Relaxed structures from a DFT study of CH2CCHC adsorbed on Ir(111) precovered with 3.9 O per nm²

They can include metastable forms and reference structures, such as a clean host or a free molecule. Learned potentials proposed many of the starting structures, and made any amorphous part.

A slab (C4H3Ir96O4), relaxed in rev-vdW-DF2 with the first 64 atoms held:
107
Lattice="10.9144 0 0 -5.4572 9.4522 0 0 0 27.5" pbc="T T F"
Ir 1.364 0.788 6
Ir 4.093 0.788 6
Ir 6.822 0.788 6
Ir 9.55 0.788 6
Ir 0 3.151 6
Ir 2.729 3.151 6
Ir 5.457 3.151 6
Ir 8.186 3.151 6
Ir -1.364 5.514 6
Ir 1.364 5.514 6
Ir 4.093 5.514 6
Ir 6.822 5.514 6
Ir -2.729 7.877 6
Ir 0 7.877 6
Ir 2.729 7.877 6
Ir 5.457 7.877 6
Ir 0 0 8.228
Ir 2.729 0 8.228
Ir 5.457 0 8.228
Ir 8.186 0 8.228
Ir -1.364 2.363 8.228
Ir 1.364 2.363 8.228
Ir 4.093 2.363 8.228
Ir 6.822 2.363 8.228
Ir -2.729 4.726 8.228
Ir 0 4.726 8.228
Ir 2.729 4.726 8.228
Ir 5.457 4.726 8.228
Ir -4.093 7.089 8.228
Ir -1.364 7.089 8.228
Ir 1.364 7.089 8.228
Ir 4.093 7.089 8.228
Ir 0 1.575 10.456
Ir 2.729 1.575 10.456
Ir 5.457 1.575 10.456
Ir 8.186 1.575 10.456
Ir -1.364 3.938 10.456
Ir 1.364 3.938 10.456
Ir 4.093 3.938 10.456
Ir 6.822 3.938 10.456
Ir -2.729 6.301 10.456
Ir 0 6.301 10.456
Ir 2.729 6.301 10.456
Ir 5.457 6.301 10.456
Ir -4.093 8.665 10.456
Ir -1.364 8.665 10.456
Ir 1.364 8.665 10.456
Ir 4.093 8.665 10.456
Ir 1.364 0.788 12.684
Ir 4.093 0.788 12.684
Ir 6.822 0.788 12.684
Ir 9.55 0.788 12.684
Ir 0 3.151 12.684
Ir 2.729 3.151 12.684
Ir 5.457 3.151 12.684
Ir 8.186 3.151 12.684
Ir -1.364 5.514 12.684
Ir 1.364 5.514 12.684
Ir 4.093 5.514 12.684
Ir 6.822 5.514 12.684
Ir -2.729 7.877 12.684
Ir 0 7.877 12.684
Ir 2.729 7.877 12.684
Ir 5.457 7.877 12.684
Ir 5.461 -0.001 14.873
Ir 8.181 0.004 14.926
Ir -1.342 2.355 14.904
Ir 1.368 2.376 14.893
Ir 4.068 2.352 14.89
Ir 6.83 2.375 14.921
Ir -2.721 4.721 14.877
Ir 0.008 4.729 14.938
Ir 2.736 4.726 14.872
Ir 5.472 4.72 14.923
Ir -1.383 7.068 14.914
Ir 1.369 7.087 14.888
Ir 4.111 7.087 14.923
Ir 6.809 7.096 14.918
Ir -2.719 9.44 14.896
Ir 5.445 9.447 14.898
Ir 2.765 1.531 17.132
Ir 8.194 1.537 17.13
Ir 0.049 1.572 17.122
Ir 5.418 1.591 17.074
Ir 4.126 3.869 17.114
Ir -2.758 6.313 17.117
Ir -0.057 6.277 17.121
Ir 2.688 6.357 17.102
Ir -1.347 8.639 17.122
Ir -4.075 8.681 17.093
Ir 1.356 8.723 17.12
Ir -1.292 3.926 17.151
Ir 1.346 3.945 17.187
Ir 6.812 3.895 17.209
Ir 4.078 8.696 17.15
Ir 5.409 6.318 17.276
O 8.283 3.099 18.444
C 2.813 4.66 18.374
O 0.021 7.875 18.443
O 1.384 0.769 18.468
O 6.877 5.539 18.483
C 4.074 6.717 18.822
C 3.019 5.813 19.216
C 4.137 8.122 19.228
H 5.098 8.451 19.642
H 3.28 8.492 19.808
H 2.309 6.095 20.002

A slab (C4H3Ir96O4), relaxed in rev-vdW-DF2 with the first 64 atoms held:
107
Lattice="10.9144 0 0 -5.4572 9.4522 0 0 0 27.5" pbc="T T F"
Ir 1.364 0.788 6
Ir 4.093 0.788 6
Ir 6.822 0.788 6
Ir 9.55 0.788 6
Ir 0 3.151 6
Ir 2.729 3.151 6
Ir 5.457 3.151 6
Ir 8.186 3.151 6
Ir -1.364 5.514 6
Ir 1.364 5.514 6
Ir 4.093 5.514 6
Ir 6.822 5.514 6
Ir -2.729 7.877 6
Ir 0 7.877 6
Ir 2.729 7.877 6
Ir 5.457 7.877 6
Ir 0 0 8.228
Ir 2.729 0 8.228
Ir 5.457 0 8.228
Ir 8.186 0 8.228
Ir -1.364 2.363 8.228
Ir 1.364 2.363 8.228
Ir 4.093 2.363 8.228
Ir 6.822 2.363 8.228
Ir -2.729 4.726 8.228
Ir 0 4.726 8.228
Ir 2.729 4.726 8.228
Ir 5.457 4.726 8.228
Ir -4.093 7.089 8.228
Ir -1.364 7.089 8.228
Ir 1.364 7.089 8.228
Ir 4.093 7.089 8.228
Ir 0 1.575 10.456
Ir 2.729 1.575 10.456
Ir 5.457 1.575 10.456
Ir 8.186 1.575 10.456
Ir -1.364 3.938 10.456
Ir 1.364 3.938 10.456
Ir 4.093 3.938 10.456
Ir 6.822 3.938 10.456
Ir -2.729 6.301 10.456
Ir 0 6.301 10.456
Ir 2.729 6.301 10.456
Ir 5.457 6.301 10.456
Ir -4.093 8.665 10.456
Ir -1.364 8.665 10.456
Ir 1.364 8.665 10.456
Ir 4.093 8.665 10.456
Ir 1.364 0.788 12.684
Ir 4.093 0.788 12.684
Ir 6.822 0.788 12.684
Ir 9.55 0.788 12.684
Ir 0 3.151 12.684
Ir 2.729 3.151 12.684
Ir 5.457 3.151 12.684
Ir 8.186 3.151 12.684
Ir -1.364 5.514 12.684
Ir 1.364 5.514 12.684
Ir 4.093 5.514 12.684
Ir 6.822 5.514 12.684
Ir -2.729 7.877 12.684
Ir 0 7.877 12.684
Ir 2.729 7.877 12.684
Ir 5.457 7.877 12.684
Ir -1.358 2.366 14.849
Ir 5.449 0.003 14.932
Ir 1.361 2.372 14.91
Ir 4.092 2.359 14.876
Ir 6.842 2.359 14.89
Ir 0.01 4.737 14.947
Ir 2.744 4.713 14.888
Ir 5.462 4.729 14.888
Ir 8.183 4.726 14.948
Ir -1.37 7.078 14.873
Ir 1.368 7.087 14.888
Ir 4.094 7.096 14.894
Ir 6.804 7.079 14.895
Ir -2.719 9.444 14.901
Ir -5.447 9.451 14.932
Ir 2.735 9.45 14.934
Ir 0.054 1.578 17.136
Ir 2.712 1.558 17.072
Ir 5.475 1.589 17.118
Ir 8.208 1.552 17.119
Ir 4.139 3.89 17.149
Ir -1.353 3.987 17.138
Ir 6.83 3.958 17.134
Ir -2.792 6.263 17.149
Ir -0.03 6.303 17.123
Ir 2.697 6.367 17.1
Ir -4.089 8.672 17.11
Ir 1.374 8.708 17.106
Ir 4.124 8.679 17.148
Ir 1.375 3.937 17.185
Ir 5.427 6.297 17.192
Ir -1.353 8.729 17.227
O -1.359 2.375 18.41
C 2.797 4.705 18.379
O -2.782 7.844 18.449
O 5.544 3.12 18.489
O 0.068 7.854 18.456
C 4.211 6.677 18.814
C 3.087 5.848 19.208
C 4.278 8.085 19.219
H 5.249 8.416 19.605
H 3.436 8.457 19.822
H 2.404 6.178 19.999

A slab (C4H3Ir96O4), relaxed in rev-vdW-DF2 with the first 64 atoms held:
107
Lattice="10.9144 0 0 -5.4572 9.4522 0 0 0 27.5" pbc="T T F"
Ir 1.364 0.788 6
Ir 4.093 0.788 6
Ir 6.822 0.788 6
Ir 9.55 0.788 6
Ir 0 3.151 6
Ir 2.729 3.151 6
Ir 5.457 3.151 6
Ir 8.186 3.151 6
Ir -1.364 5.514 6
Ir 1.364 5.514 6
Ir 4.093 5.514 6
Ir 6.822 5.514 6
Ir -2.729 7.877 6
Ir 0 7.877 6
Ir 2.729 7.877 6
Ir 5.457 7.877 6
Ir 0 0 8.228
Ir 2.729 0 8.228
Ir 5.457 0 8.228
Ir 8.186 0 8.228
Ir -1.364 2.363 8.228
Ir 1.364 2.363 8.228
Ir 4.093 2.363 8.228
Ir 6.822 2.363 8.228
Ir -2.729 4.726 8.228
Ir 0 4.726 8.228
Ir 2.729 4.726 8.228
Ir 5.457 4.726 8.228
Ir -4.093 7.089 8.228
Ir -1.364 7.089 8.228
Ir 1.364 7.089 8.228
Ir 4.093 7.089 8.228
Ir 0 1.575 10.456
Ir 2.729 1.575 10.456
Ir 5.457 1.575 10.456
Ir 8.186 1.575 10.456
Ir -1.364 3.938 10.456
Ir 1.364 3.938 10.456
Ir 4.093 3.938 10.456
Ir 6.822 3.938 10.456
Ir -2.729 6.301 10.456
Ir 0 6.301 10.456
Ir 2.729 6.301 10.456
Ir 5.457 6.301 10.456
Ir -4.093 8.665 10.456
Ir -1.364 8.665 10.456
Ir 1.364 8.665 10.456
Ir 4.093 8.665 10.456
Ir 1.364 0.788 12.684
Ir 4.093 0.788 12.684
Ir 6.822 0.788 12.684
Ir 9.55 0.788 12.684
Ir 0 3.151 12.684
Ir 2.729 3.151 12.684
Ir 5.457 3.151 12.684
Ir 8.186 3.151 12.684
Ir -1.364 5.514 12.684
Ir 1.364 5.514 12.684
Ir 4.093 5.514 12.684
Ir 6.822 5.514 12.684
Ir -2.729 7.877 12.684
Ir 0 7.877 12.684
Ir 2.729 7.877 12.684
Ir 5.457 7.877 12.684
Ir 2.731 0.016 14.922
Ir 1.37 2.34 14.921
Ir 4.107 2.36 14.879
Ir 6.826 2.351 14.927
Ir 9.545 2.351 14.875
Ir 0.015 4.71 14.901
Ir 2.746 4.74 14.895
Ir 5.459 4.722 14.936
Ir 8.177 4.715 14.899
Ir -1.362 7.101 14.921
Ir 1.368 7.092 14.879
Ir 4.113 7.095 14.92
Ir 6.817 7.094 14.883
Ir 0.006 9.441 14.921
Ir 2.726 9.447 14.883
Ir 5.44 9.439 14.893
Ir 5.545 1.542 17.133
Ir 0.005 1.555 17.101
Ir 8.182 1.59 17.146
Ir -1.307 3.919 17.06
Ir 1.36 3.948 17.116
Ir 6.828 3.869 17.147
Ir 4.093 3.954 17.102
Ir -2.644 6.206 17.118
Ir 0.036 6.234 17.077
Ir 2.753 6.298 17.107
Ir 1.369 8.616 17.13
Ir -4.084 8.681 17.132
Ir 2.702 1.587 17.198
Ir 5.504 6.275 17.181
Ir 4.17 8.609 17.234
Ir -1.313 8.564 17.313
O 4.191 0.829 18.441
C -2.889 7.837 18.428
O 9.552 0.845 18.451
O 2.73 3.24 18.463
O 2.694 7.815 18.465
C 6.68 5.804 18.805
C 6.624 4.407 19.232
C -3.117 6.648 19.203
H 5.652 4.056 19.591
H 7.461 4.049 19.849
H -2.442 6.335 20.008

A slab (C4H3Ir96O4), relaxed in rev-vdW-DF2 with the first 64 atoms held:
107
Lattice="10.9144 0 0 -5.4572 9.4522 0 0 0 27.5" pbc="T T F"
Ir 1.364 0.788 6
Ir 4.093 0.788 6
Ir 6.822 0.788 6
Ir 9.55 0.788 6
Ir 0 3.151 6
Ir 2.729 3.151 6
Ir 5.457 3.151 6
Ir 8.186 3.151 6
Ir -1.364 5.514 6
Ir 1.364 5.514 6
Ir 4.093 5.514 6
Ir 6.822 5.514 6
Ir -2.729 7.877 6
Ir 0 7.877 6
Ir 2.729 7.877 6
Ir 5.457 7.877 6
Ir 0 0 8.228
Ir 2.729 0 8.228
Ir 5.457 0 8.228
Ir 8.186 0 8.228
Ir -1.364 2.363 8.228
Ir 1.364 2.363 8.228
Ir 4.093 2.363 8.228
Ir 6.822 2.363 8.228
Ir -2.729 4.726 8.228
Ir 0 4.726 8.228
Ir 2.729 4.726 8.228
Ir 5.457 4.726 8.228
Ir -4.093 7.089 8.228
Ir -1.364 7.089 8.228
Ir 1.364 7.089 8.228
Ir 4.093 7.089 8.228
Ir 0 1.575 10.456
Ir 2.729 1.575 10.456
Ir 5.457 1.575 10.456
Ir 8.186 1.575 10.456
Ir -1.364 3.938 10.456
Ir 1.364 3.938 10.456
Ir 4.093 3.938 10.456
Ir 6.822 3.938 10.456
Ir -2.729 6.301 10.456
Ir 0 6.301 10.456
Ir 2.729 6.301 10.456
Ir 5.457 6.301 10.456
Ir -4.093 8.665 10.456
Ir -1.364 8.665 10.456
Ir 1.364 8.665 10.456
Ir 4.093 8.665 10.456
Ir 1.364 0.788 12.684
Ir 4.093 0.788 12.684
Ir 6.822 0.788 12.684
Ir 9.55 0.788 12.684
Ir 0 3.151 12.684
Ir 2.729 3.151 12.684
Ir 5.457 3.151 12.684
Ir 8.186 3.151 12.684
Ir -1.364 5.514 12.684
Ir 1.364 5.514 12.684
Ir 4.093 5.514 12.684
Ir 6.822 5.514 12.684
Ir -2.729 7.877 12.684
Ir 0 7.877 12.684
Ir 2.729 7.877 12.684
Ir 5.457 7.877 12.684
Ir 2.72 0.002 14.903
Ir 1.365 2.359 14.883
Ir 4.11 2.379 14.902
Ir 6.824 2.362 14.873
Ir 9.543 2.355 14.936
Ir -2.715 4.746 14.919
Ir 0.005 4.715 14.864
Ir 2.709 4.707 14.92
Ir 5.452 4.73 14.878
Ir -4.096 7.093 14.91
Ir -1.35 7.084 14.892
Ir 1.377 7.082 14.939
Ir 4.089 7.101 14.888
Ir -5.45 9.438 14.924
Ir -0.011 9.44 14.916
Ir 2.729 9.447 14.889
Ir -0.089 1.572 17.13
Ir 2.826 1.559 17.113
Ir 5.445 1.584 17.138
Ir 8.149 1.594 17.11
Ir -1.421 3.942 17.122
Ir 4.156 3.922 17.137
Ir 6.853 3.961 17.07
Ir -2.759 6.304 17.111
Ir 0.047 6.293 17.121
Ir 2.741 6.304 17.138
Ir 5.449 6.276 17.093
Ir -1.364 8.636 17.121
Ir 1.35 8.621 17.135
Ir 4.08 8.643 17.151
Ir 1.388 3.931 17.265
Ir -4.117 8.683 17.284
O 6.825 0.774 18.443
C 1.5 2.24 18.38
O -0.118 4.766 18.468
O 4.114 5.516 18.457
O -2.662 7.819 18.485
C 0.314 0.16 18.834
C 0.59 1.519 19.231
C 4.578 8.862 19.227
H 4.765 7.866 19.645
H 3.82 9.424 19.793
H 0.011 2.007 20.024
